Relaxed crystal structures

BaCo (R-3m), relaxed in r2SCAN+rVV10:
{"group": "R-3m", "cell": {"a": 4.076, "c": 25.602}, "sites": [["Ba", "6c", 0, 0, 0.0873], ["Co", "6c", 0, 0, 0.3332]]}

YFe (R-3m), relaxed in r2SCAN+rVV10:
{"group": "R-3m", "cell": {"a": 4.003, "c": 19.921}, "sites": [["Y", "6c", 0, 0, 0.0911], ["Fe", "6c", 0, 0, 0.3249]]}

SrIr (R-3m), relaxed in r2SCAN+rVV10:
{"group": "R-3m", "cell": {"a": 4.306, "c": 24.561}, "sites": [["Sr", "6c", 0, 0, 0.0827], ["Ir", "6c", 0, 0, 0.3332]]}

BaNi (R-3m), relaxed in r2SCAN+rVV10:
{"group": "R-3m", "cell": {"a": 4.182, "c": 25.292}, "sites": [["Ba", "6c", 0, 0, 0.0816], ["Ni", "6c", 0, 0, 0.3332]]}

CaIr (R-3m), relaxed in r2SCAN+rVV10:
{"group": "R-3m", "cell": {"a": 4.282, "c": 21.596}, "sites": [["Ca", "6c", 0, 0, 0.0838], ["Ir", "6c", 0, 0, 0.3328]]}
